Relaxed structures from a DFT study of an O vacancy near the interface of amorphous Al2O3 on amorphous In3GaZn2O8

They can include metastable forms and reference structures, such as a clean host or a free molecule. Learned potentials proposed many of the starting structures, and made any amorphous part.

A reaction's end (Al52Ga10H2In30O157Zn20, charge +2), relaxed in r2SCAN under constraints:
271
Lattice="11 0 0 0 11 0 0 0 26.1985" pbc="T T T"
O 7.778 9.684 0.188
O 0.338 10.081 0.217
In 8.347 3.466 0.275
Zn 3.595 0.262 0.731
In 2.525 3.639 0.66
O 9.28 5.055 1.077
In 9.513 9.058 1.139
Zn 7.582 0.469 1.193
O 5.908 2.969 1.182
Ga 5.691 4.818 1.166
In 3.26 7.37 1.151
O 1.212 7.737 1.185
H 6.071 8.354 1.341
O 3.868 5.225 1.362
In 0.088 5.96 1.438
H 6.201 7.595 1.369
O 9.027 2.055 1.656
Zn 10.96 2.25 1.677
O 3.254 9.634 1.755
O 3.239 1.96 1.905
Zn 1.321 9.815 1.999
O 0.986 3.828 2.276
O 6.007 0.005 2.384
O 9.432 7.418 2.413
O 6.494 5.812 2.532
O 8.874 10.479 2.602
O 0.814 0.707 2.686
Zn 8.431 5.674 2.705
In 5.25 1.894 2.854
O 3.919 7.229 3.108
Zn 4.12 5.184 3.443
Ga 2.308 1.52 3.493
Zn 8.833 2.69 3.507
O 0.589 6.428 3.592
O 0.232 9.346 3.645
In 4.276 9.433 3.575
Ga 10.246 10.955 3.767
O 7.148 1.907 3.948
O 9.396 4.465 4.01
O 4.815 3.533 4.062
Ga 10.213 7.648 4.121
O 3.702 0.442 4.207
O 6.141 8.866 4.197
In 7.247 10.648 4.207
In 0.638 4.35 4.308
Zn 2.304 7.077 4.337
O 10.039 1.556 4.607
In 6.458 6.877 4.642
O 2.67 5.241 4.811
O 1.796 2.545 4.924
O 8.561 7.133 5.026
O 2.953 8.707 5.181
Zn 1.176 9.43 5.407
O 8.999 10.204 5.462
In 6.301 2.918 5.581
O 6.869 5.014 5.653
O 10.878 8.022 5.894
O 6.39 0.451 6.014
Zn 4.351 0.522 6.063
In 8.989 4.94 6.091
O 5.08 6.861 6.232
In 3.067 3.934 6.304
O 0.157 4.826 6.282
In 9.154 1.094 6.491
Zn 1.173 1.573 6.565
O 4.513 2.418 6.565
O 8.089 2.97 6.75
In 8.957 8.391 6.87
O 1.139 10.64 6.854
Zn 0.414 6.527 7.111
In 3.898 8.248 7.125
Zn 5.852 5.464 7.322
O 10.599 2.104 7.478
O 4.306 10.287 7.58
O 9.396 6.372 7.659
O 2.131 2.785 7.788
O 1.814 7.749 7.854
O 7.183 8.696 7.896
In 6.457 10.73 8.021
O 4.156 4.708 8.086
Ga 0.95 9.46 8.233
O 8.393 0.53 8.382
In 4.022 2.511 8.706
O 10.192 9.095 8.749
O 5.962 1.691 8.913
In 7.772 2.775 8.868
O 6.823 4.831 8.903
In 0.37 3.003 9.151
O 4.412 8.002 9.208
Zn 8.652 5.577 9.275
O 9.427 3.83 9.739
Zn 2.274 7.499 9.824
O 1.841 9.614 9.842
In 6.584 8.111 9.851
In 3.991 10.068 9.877
O 3.308 1.024 9.982
In 4.798 5.21 10.066
O 6.128 10.152 10.145
In 9.252 0.087 10.222
O 10.902 1.273 10.321
Ga 10.157 8.043 10.337
O 1.829 3.766 10.404
O 8.505 7.191 10.397
O 0.521 6.885 10.597
Zn 1.553 0.42 10.663
O 4.623 3.245 10.713
Zn 5.942 1.632 10.931
O 7.946 1.677 10.884
O 3.202 6.331 11.062
O 6.017 6.494 11.148
O 9.857 9.506 11.507
Ga 2.994 2.802 11.588
In 9.178 2.976 11.916
In 1.411 5.333 11.865
O 3.754 9.534 12.005
Zn 7.858 6.424 12.163
O 2.113 1.33 12.303
In 4.505 7.475 12.315
O 10.825 4.01 12.438
O 7.94 4.57 12.635
O 5.322 1.224 12.692
O 6.256 8.562 12.709
Zn 5.525 10.339 12.829
O 2.915 4.137 12.852
O 10.01 1.384 13.268
Ga 9.928 8.976 13.303
O 8.715 7.577 13.504
Ga 0.83 1.457 13.575
In 2.469 9.475 13.643
O 0.631 8.396 13.728
O 0.893 5.684 14.023
O 3.404 7.546 14.015
Ga 5.9 2.059 14.201
Al 10.943 4.243 14.166
O 5.677 3.904 14.274
Al 7.514 4.237 14.316
O 7.717 2.428 14.438
Zn 3.845 4.507 14.39
In 7.148 8.519 14.602
O 1.329 10.975 14.553
O 0.922 2.893 14.72
O 6.353 10.466 14.687
O 9.408 9.933 14.825
Al 0.75 7.112 14.955
O 9.447 4.5 15.089
In 9.15 1.086 15.203
O 7.282 5.725 15.386
O 3.071 9.413 15.73
O 5.254 1.595 15.929
O 4.05 5.796 15.918
O 10.211 7.276 15.873
Al 3.639 7.66 15.86
Al 8.973 5.997 15.99
O 5.619 7.711 15.965
O 1.921 6.912 16.23
Al 1.818 10.557 16.247
Al 6.146 0.086 16.298
O 3.006 3.552 16.268
Al 9.768 8.98 16.322
Al 5.764 5.884 16.414
Al 1.222 2.664 16.473
O 8.082 8.483 16.644
O 10.387 2.082 16.686
Al 2.378 5.22 16.7
O 7.831 0.422 16.793
O 2.054 1.17 16.875
Al 4.546 2.907 16.935
O 0.296 9.751 16.929
O 0.653 4.332 17.049
O 5.733 4.215 17.242
Al 9.781 3.616 17.381
O 5.502 9.887 17.429
Al 6.534 8.305 17.503
O 8.898 5.209 17.583
O 8.039 2.935 17.822
O 3.854 7.78 17.889
O 6.614 6.441 17.997
Al 7.258 4.501 18.14
O 2.591 10.303 18.241
Al 7.927 1.28 18.327
Al 4.076 9.436 18.349
O 4.197 2.083 18.437
O 2.553 5.327 18.458
Al 2.55 1.178 18.688
Al 0.834 9.643 18.661
O 1.43 2.593 18.837
Al 2.703 6.986 18.963
Al 1.113 4.393 19.086
O 6.465 0.701 19.167
O 10.198 3.522 19.187
O 1.326 8.033 19.175
O 10.139 9.11 19.245
O 6.808 8.597 19.265
O 9.32 0.927 19.366
O 0.055 5.777 19.496
O 0.755 0.208 19.584
Al 10.884 1.883 19.552
Al 7.21 6.867 19.709
Al 5.053 1.647 19.947
O 7.479 4.79 19.912
Al 10.662 7.472 19.915
Al 9.429 5.069 19.953
O 8.921 6.847 20.055
O 4.536 9.43 20.168
Al 6.374 10.104 20.225
Al 9.491 10.385 20.232
O 3.342 0.959 20.397
O 3.41 6.838 20.579
O 1.884 4.332 20.925
O 5.927 6.475 20.915
O 5.823 2.965 20.986
O 7.962 10.242 21.027
O 0.442 1.914 21.295
Al 4.807 7.843 21.312
O 5.575 0.462 21.385
Al 6.134 4.746 21.374
Al 0.949 0.189 21.456
Al 3.797 10.584 21.455
O 9.802 4.653 21.644
O 0.139 7.47 21.638
O 2.117 9.832 21.584
Al 2.933 5.552 21.689
O 10.4 10.4 21.732
Al 1.386 3.108 22.091
O 6.124 8.832 22.065
Al 6.454 1.81 22.254
O 4.371 4.733 22.392
Al 1.7 8.153 22.411
Al 0.089 5.768 22.508
Al 7.566 9.593 22.595
O 8.112 2.325 22.708
O 3.642 8.143 22.698
O 1.841 6.317 22.84
O 2.771 2.417 23.028
Al 8.793 4.133 23.006
O 7.129 4.927 22.952
O 0.651 4.056 23.339
O 3.966 10.89 23.275
O 0.998 0.413 23.436
Al 10.444 10.001 23.422
O 8.947 8.899 23.47
O 7.064 0.055 23.59
Al 4.122 3.422 23.571
O 5.551 2.367 23.697
O 9.802 5.901 23.76
Al 2.64 0.845 23.881
O 0.73 8.81 23.882
Al 8.396 1.33 24.192
Al 4.128 7.932 24.344
Al 5.402 10.842 24.315
Al 6.531 5.771 24.429
Al 9.271 7.391 24.401
O 9.804 0.312 24.544
O 9.36 3.431 24.595
O 5.031 6.535 24.776
O 5.375 9.152 24.897
Al 0.083 3.851 24.965
O 7.585 7.142 24.963
Al 0.489 0.619 25.335
O 4.022 3.387 25.351
O 2.779 8.104 25.447
O 2.299 0.638 25.558
O 7.429 1.762 25.623
Al 5.636 2.42 25.618
Al 0.96 8.436 25.645
Al 6.792 8.527 25.643
O 6.642 4.597 25.735
O 5.065 0.733 25.772
O 10.246 7.754 25.8
O 0.392 2.324 25.91
O 1.045 4.937 25.994

A reaction's end (Al52Ga10H2In30O157Zn20, charge +2), relaxed in HSE06:
271
Lattice="11 0 0 0 11 0 0 0 26.1985" pbc="T T T"
O 0.688 10.224 0.065
In 8.475 3.392 0.226
O 7.377 9.26 0.256
In 2.55 3.556 0.506
Zn 3.493 0.32 0.698
Zn 6.752 0.004 0.806
H 5.44 7.553 0.787
Ga 5.577 4.677 0.897
O 9.425 5.102 0.939
O 5.919 2.878 1.114
In 3.418 7.455 1.079
O 1.292 7.724 1.131
In 9.145 8.952 1.234
O 3.862 5.173 1.298
In 0.278 5.906 1.436
Zn 0.04 2.407 1.583
O 9.166 2.247 1.745
O 3.245 9.684 1.724
O 3.255 2.002 1.91
Zn 1.284 9.768 1.919
H 6.36 6.602 2.018
O 6.593 5.678 2.185
O 1.066 3.945 2.275
O 5.817 10.968 2.495
O 0.825 0.79 2.591
Zn 8.578 5.589 2.629
O 9.3 7.412 2.553
O 8.804 10.474 2.596
In 5.261 1.944 2.85
O 3.92 7.222 3.083
Zn 4.08 5.189 3.382
Ga 10.292 0.065 3.512
Ga 2.298 1.548 3.481
In 4.286 9.476 3.534
Zn 8.825 2.671 3.562
O 0.582 6.482 3.587
O 0.212 9.416 3.612
O 7.118 1.891 3.964
O 4.916 3.609 4.001
O 9.384 4.473 4.049
O 3.617 0.447 4.238
Ga 10.213 7.698 4.16
O 6.141 8.886 4.214
In 7.264 10.678 4.241
In 0.647 4.406 4.303
Zn 2.335 7.1 4.309
O 9.993 1.455 4.619
O 2.681 5.253 4.829
O 1.754 2.58 4.897
In 6.543 7.118 5.109
O 8.608 7.154 5.175
O 2.966 8.735 5.17
Zn 1.187 9.49 5.367
In 6.293 2.966 5.568
O 8.841 10.159 5.643
O 6.851 5.09 5.738
O 10.911 8.073 5.894
O 6.331 0.471 6.023
Zn 4.328 0.574 6.061
In 8.995 4.959 6.123
In 3 3.97 6.347
O 0.164 4.862 6.269
O 5.022 6.902 6.438
In 9.142 1.056 6.514
Zn 1.132 1.59 6.533
O 4.496 2.501 6.541
O 8.07 2.971 6.733
O 1.123 10.658 6.858
In 9.007 8.438 6.961
Zn 0.402 6.562 7.111
In 3.806 8.331 7.173
O 10.564 2.14 7.447
Zn 5.789 5.401 7.41
O 4.278 10.341 7.605
O 9.416 6.372 7.704
O 2.112 2.765 7.787
O 1.788 7.782 7.877
O 7.142 8.672 7.879
In 6.441 10.731 8.007
O 4.098 4.691 8.159
Ga 0.933 9.491 8.24
O 8.362 0.544 8.423
In 4.006 2.505 8.7
O 10.186 9.098 8.767
O 5.936 1.696 8.917
In 7.75 2.766 8.856
O 6.805 4.792 8.957
In 0.334 2.976 9.147
Zn 8.629 5.568 9.297
O 4.34 8.077 9.255
O 9.402 3.807 9.735
In 6.526 8.112 9.816
O 1.827 9.642 9.844
Zn 2.25 7.544 9.858
In 3.981 10.116 9.907
O 3.278 1.055 10.006
In 4.751 5.19 10.129
O 6.119 10.147 10.131
In 9.197 0.113 10.273
O 10.874 1.241 10.279
O 1.776 3.761 10.395
O 8.465 7.206 10.394
Ga 10.12 8.05 10.354
O 0.497 6.917 10.632
Zn 1.52 0.415 10.683
O 4.582 3.237 10.728
Zn 5.919 1.669 10.945
O 7.921 1.701 10.91
O 3.171 6.335 11.08
O 5.963 6.527 11.124
O 9.814 9.517 11.518
Ga 2.937 2.795 11.572
In 9.14 3.011 11.919
In 1.381 5.332 11.85
O 3.715 9.557 12.036
Zn 7.806 6.457 12.162
O 2.063 1.336 12.312
In 4.458 7.506 12.306
O 10.803 4.01 12.421
O 7.891 4.587 12.614
O 5.328 1.22 12.707
O 6.205 8.545 12.743
O 2.878 4.133 12.834
Zn 5.504 10.337 12.858
O 9.986 1.411 13.285
Ga 9.901 8.985 13.314
O 8.677 7.604 13.508
Ga 0.801 1.455 13.598
O 0.603 8.401 13.741
In 2.44 9.467 13.674
O 0.868 5.686 14.003
O 3.384 7.552 14.019
Al 10.925 4.242 14.144
Ga 5.891 2.064 14.209
O 5.661 3.903 14.272
Al 7.503 4.244 14.302
O 7.7 2.439 14.442
Zn 3.827 4.488 14.368
In 7.114 8.508 14.613
O 1.313 10.974 14.571
O 0.898 2.901 14.729
O 6.358 10.459 14.698
O 9.411 9.954 14.833
Al 0.726 7.102 14.948
O 9.415 4.521 15.009
In 9.122 1.099 15.209
O 7.265 5.717 15.382
O 3.03 9.397 15.748
O 5.247 1.586 15.928
O 4.034 5.778 15.91
O 10.185 7.268 15.864
Al 3.614 7.642 15.859
Al 8.963 5.97 15.963
O 5.603 7.69 15.965
O 1.896 6.879 16.219
Al 6.144 0.082 16.302
O 2.991 3.533 16.266
Al 9.747 8.976 16.309
Al 1.78 10.543 16.269
Al 5.75 5.864 16.406
Al 1.19 2.652 16.478
O 8.06 8.495 16.633
O 10.36 2.082 16.688
Al 2.368 5.197 16.688
O 7.821 0.429 16.799
O 2.02 1.161 16.885
Al 4.534 2.894 16.932
O 0.262 9.737 16.957
O 0.633 4.305 17.083
O 5.728 4.197 17.24
Al 9.773 3.582 17.449
O 5.484 9.876 17.41
O 8.896 5.169 17.544
Al 6.516 8.294 17.488
O 8.036 2.907 17.863
O 3.829 7.778 17.852
O 6.621 6.416 17.979
Al 7.265 4.483 18.119
O 2.556 10.295 18.244
Al 4.051 9.433 18.317
Al 7.92 1.248 18.351
O 4.188 2.052 18.426
O 2.539 5.313 18.435
Al 2.539 1.165 18.688
Al 0.811 9.632 18.69
O 1.407 2.565 18.854
Al 2.686 6.974 18.918
Al 1.116 4.376 19.082
O 6.465 0.647 19.181
O 1.313 8.011 19.173
O 6.796 8.566 19.243
O 10.182 3.507 19.253
O 10.143 9.095 19.303
O 9.313 0.917 19.397
O 0.054 5.747 19.532
O 0.721 0.184 19.638
Al 10.881 1.861 19.588
Al 7.219 6.85 19.676
Al 5.044 1.579 19.92
O 7.495 4.756 19.893
Al 10.665 7.452 19.931
Al 9.433 5.066 20.01
O 8.921 6.828 20.04
O 4.508 9.405 20.124
Al 6.377 10.033 20.26
Al 9.517 10.386 20.279
O 3.346 0.919 20.38
O 3.455 6.794 20.491
O 5.841 2.898 20.944
O 1.928 4.31 20.868
O 5.947 6.439 20.873
O 7.979 10.204 21.046
Al 4.814 7.813 21.21
O 0.441 1.919 21.323
Al 6.136 4.701 21.285
O 5.556 0.394 21.382
Al 3.771 10.531 21.444
Al 0.936 0.192 21.526
Al 2.976 5.53 21.609
O 0.143 7.444 21.649
O 2.09 9.825 21.583
O 9.742 4.743 21.752
O 10.392 10.409 21.805
O 6.139 8.806 21.933
Al 1.427 3.122 22.058
Al 6.445 1.726 22.192
O 4.43 4.726 22.318
Al 1.703 8.15 22.386
Al 0.163 5.789 22.562
O 3.659 8.159 22.583
Al 7.579 9.47 22.585
O 8.133 2.134 22.661
O 7.146 4.778 22.83
O 1.935 6.324 22.768
O 2.853 2.476 22.933
Al 8.713 3.856 22.862
O 0.703 4.083 23.275
O 3.942 10.906 23.275
O 8.956 8.776 23.448
O 1.082 0.472 23.459
Al 4.213 3.424 23.499
Al 10.414 9.888 23.462
O 5.584 2.281 23.645
O 7.064 10.92 23.586
Al 2.699 0.973 23.85
O 0.752 8.78 23.86
O 10.294 6.013 24.097
Al 8.357 1.113 24.161
Al 4.103 7.866 24.218
Al 6.645 5.625 24.308
Al 5.392 10.733 24.262
O 9.827 0.236 24.528
O 9.296 3.612 24.496
Al 9.337 7.375 24.533
O 5.222 6.575 24.631
O 5.334 9.065 24.737
Al 10.986 4.189 24.864
O 7.667 6.942 24.939
Al 0.534 0.758 25.266
O 4.158 3.431 25.279
O 2.805 8.04 25.357
O 2.394 1.137 25.54
Al 5.748 2.398 25.529
O 7.492 1.675 25.585
O 6.652 4.393 25.571
Al 1.006 8.525 25.644
Al 6.406 8.018 25.652
O 5.176 0.633 25.784
O 0.222 2.458 25.803
O 10.187 8.076 25.887
O 1.181 4.945 25.954

A reaction's end (Al52Ga10H2In30O157Zn20, charge +2), relaxed in HSE06:
271
Lattice="11 0 0 0 11 0 0 0 26.1985" pbc="T T T"
O 7.466 9.329 0.186
O 0.468 10.199 0.153
In 8.449 3.404 0.273
In 2.537 3.688 0.577
Zn 3.522 0.327 0.742
Zn 6.814 0.063 0.821
O 9.307 5.116 0.97
O 5.903 2.942 1.197
Ga 5.712 4.783 1.191
In 3.237 7.389 1.173
O 1.202 7.768 1.176
H 5.737 8.084 1.219
In 9.262 9.028 1.167
O 3.902 5.242 1.319
In 0.119 5.979 1.471
H 5.97 7.408 1.51
Zn 0.058 2.442 1.605
O 9.192 2.216 1.74
O 3.218 9.669 1.743
O 3.218 2.031 1.898
Zn 1.271 9.82 1.964
O 1.055 3.996 2.28
O 9.41 7.418 2.441
O 6.521 5.814 2.495
O 5.801 10.973 2.458
O 0.814 0.808 2.606
O 8.782 10.482 2.567
Zn 8.456 5.658 2.654
In 5.219 1.927 2.881
O 3.869 7.233 3.114
Zn 4.05 5.191 3.435
Ga 10.252 0.091 3.509
Ga 2.285 1.579 3.489
Zn 8.796 2.692 3.548
O 0.569 6.499 3.617
O 0.174 9.446 3.625
In 4.253 9.485 3.557
O 7.097 1.889 3.951
O 9.384 4.485 4.014
O 4.812 3.569 4.051
Ga 10.175 7.706 4.136
O 3.623 0.479 4.221
O 6.107 8.882 4.182
In 7.232 10.658 4.234
In 0.617 4.425 4.318
Zn 2.291 7.118 4.368
O 9.964 1.478 4.617
In 6.453 6.916 4.675
O 1.731 2.596 4.907
O 2.646 5.273 4.853
O 8.532 7.151 5.044
O 2.924 8.767 5.177
Zn 1.127 9.498 5.38
In 6.272 2.918 5.588
O 8.811 10.168 5.618
O 6.833 5.027 5.657
O 10.837 8.083 5.888
O 6.308 0.479 6.017
Zn 4.299 0.551 6.071
In 8.95 4.962 6.079
In 3.014 3.963 6.335
O 0.11 4.868 6.279
O 5.074 6.915 6.254
In 9.131 1.056 6.513
Zn 1.126 1.602 6.555
O 4.468 2.465 6.561
O 8.06 2.963 6.736
In 8.896 8.411 6.89
O 1.113 10.669 6.863
Zn 0.352 6.578 7.096
In 3.863 8.286 7.123
Zn 5.81 5.476 7.321
O 10.552 2.121 7.47
O 9.338 6.391 7.649
O 4.276 10.307 7.592
O 2.095 2.8 7.795
O 1.783 7.774 7.843
O 7.137 8.72 7.944
In 6.423 10.747 8.018
O 4.117 4.725 8.099
Ga 0.916 9.475 8.225
O 8.347 0.557 8.421
In 3.992 2.519 8.702
O 10.168 9.096 8.752
O 5.931 1.715 8.917
In 7.743 2.784 8.851
O 6.783 4.83 8.902
In 0.318 3.002 9.147
O 4.356 8.035 9.21
Zn 8.6 5.593 9.267
O 9.384 3.837 9.732
Zn 2.238 7.523 9.817
O 1.811 9.637 9.832
In 6.53 8.135 9.857
In 3.952 10.087 9.871
O 3.281 1.039 9.975
In 4.761 5.22 10.065
O 6.071 10.166 10.161
In 9.21 0.12 10.25
O 10.87 1.272 10.305
Ga 10.113 8.064 10.338
O 1.758 3.788 10.4
O 8.464 7.205 10.405
O 0.487 6.922 10.62
Zn 1.528 0.438 10.661
O 4.565 3.265 10.707
Zn 5.907 1.66 10.934
O 7.922 1.707 10.906
O 3.166 6.34 11.056
O 5.965 6.519 11.13
O 9.807 9.524 11.516
Ga 2.931 2.841 11.574
In 9.144 3.01 11.916
In 1.365 5.355 11.854
O 3.706 9.541 12.02
Zn 7.815 6.448 12.168
O 2.072 1.368 12.296
In 4.451 7.49 12.298
O 10.796 4.017 12.438
O 5.331 1.226 12.705
O 7.908 4.588 12.651
O 6.196 8.543 12.74
O 2.872 4.167 12.844
Zn 5.498 10.337 12.825
O 9.997 1.424 13.3
Ga 9.897 8.99 13.31
O 8.672 7.61 13.518
Ga 0.817 1.471 13.591
In 2.443 9.457 13.662
O 0.599 8.408 13.752
O 0.851 5.696 14.009
O 3.389 7.541 14.021
Ga 5.89 2.056 14.214
Al 10.924 4.244 14.161
O 5.659 3.898 14.294
Al 7.498 4.236 14.328
Zn 3.832 4.505 14.372
O 7.698 2.434 14.464
In 7.106 8.517 14.611
O 1.338 10.983 14.554
O 0.908 2.907 14.741
O 6.341 10.461 14.698
O 9.412 9.96 14.835
Al 0.725 7.108 14.959
O 9.432 4.505 15.078
In 9.135 1.105 15.214
O 7.271 5.707 15.413
O 3.041 9.395 15.742
O 5.245 1.587 15.939
O 4.039 5.782 15.925
O 10.188 7.271 15.879
Al 3.619 7.644 15.86
Al 8.965 5.978 15.993
O 5.609 7.692 15.98
O 1.902 6.886 16.225
Al 1.794 10.547 16.248
Al 6.143 0.082 16.304
O 2.992 3.541 16.286
Al 9.75 8.979 16.307
Al 5.752 5.868 16.427
Al 1.203 2.66 16.491
O 8.065 8.497 16.641
O 10.371 2.087 16.706
Al 2.375 5.208 16.706
O 7.82 0.434 16.801
O 2.026 1.157 16.886
Al 4.538 2.899 16.941
O 0.279 9.734 16.94
O 0.642 4.321 17.094
O 5.725 4.204 17.265
Al 9.778 3.604 17.43
O 5.499 9.879 17.432
Al 6.527 8.295 17.503
O 8.901 5.194 17.589
O 8.04 2.926 17.861
O 3.842 7.775 17.878
O 6.619 6.423 18.007
Al 7.263 4.495 18.143
O 2.58 10.289 18.247
Al 7.923 1.266 18.343
Al 4.069 9.428 18.339
O 4.187 2.059 18.437
O 2.548 5.324 18.458
Al 2.539 1.159 18.685
Al 0.828 9.622 18.666
O 1.419 2.576 18.845
Al 2.707 6.979 18.957
Al 1.12 4.382 19.087
O 6.468 0.678 19.189
O 10.189 3.516 19.245
O 1.325 8.012 19.189
O 6.802 8.573 19.265
O 10.151 9.095 19.282
O 9.325 0.917 19.372
O 0.75 0.19 19.594
Al 10.885 1.868 19.56
O 0.065 5.75 19.565
Al 7.218 6.856 19.706
Al 5.043 1.604 19.933
O 7.485 4.763 19.924
Al 10.67 7.459 19.942
Al 9.432 5.067 20.003
O 8.925 6.833 20.053
O 4.529 9.409 20.16
Al 9.512 10.385 20.249
Al 6.38 10.059 20.252
O 3.339 0.928 20.39
O 3.462 6.814 20.544
O 1.944 4.309 20.892
O 5.954 6.45 20.926
O 5.817 2.922 20.987
O 7.978 10.242 21.03
O 0.453 1.906 21.298
Al 6.139 4.713 21.341
Al 4.832 7.828 21.281
O 5.557 0.415 21.388
Al 0.957 0.178 21.455
Al 3.791 10.556 21.452
O 2.118 9.814 21.599
O 9.735 4.734 21.746
Al 2.98 5.534 21.652
O 0.144 7.452 21.663
O 10.412 10.409 21.753
O 6.167 8.819 22
Al 1.423 3.103 22.059
Al 6.442 1.742 22.223
O 4.414 4.73 22.408
Al 1.705 8.14 22.419
Al 0.168 5.765 22.531
Al 7.609 9.551 22.588
O 8.116 2.202 22.673
O 3.685 8.121 22.68
O 1.917 6.321 22.79
Al 8.713 3.91 22.908
O 7.121 4.809 22.915
O 2.809 2.41 22.958
O 0.708 4.068 23.28
O 3.941 10.904 23.275
O 1.004 0.412 23.448
O 9.004 8.887 23.446
Al 10.49 10.018 23.45
Al 4.158 3.373 23.529
O 7.072 0.008 23.581
O 5.553 2.258 23.689
Al 2.63 0.884 23.85
O 0.753 8.795 23.888
O 10.266 5.975 24.041
Al 8.359 1.221 24.19
Al 4.121 7.986 24.337
Al 5.395 10.888 24.282
Al 6.634 5.663 24.406
Al 9.414 7.416 24.417
O 9.312 3.563 24.532
O 9.812 0.321 24.551
O 7.737 6.996 24.803
O 5.342 9.21 24.8
Al 0.004 4.194 24.876
O 5.32 6.778 24.909
Al 0.501 0.755 25.338
O 4.072 3.404 25.298
O 2.342 0.88 25.537
O 2.795 8.076 25.45
Al 6.574 8.157 25.453
O 7.454 1.734 25.617
Al 5.691 2.484 25.619
O 6.608 4.475 25.695
Al 0.955 8.529 25.677
O 5.166 0.711 25.84
O 0.341 2.494 25.824
O 10.199 7.975 25.858
O 1.118 5.038 25.994
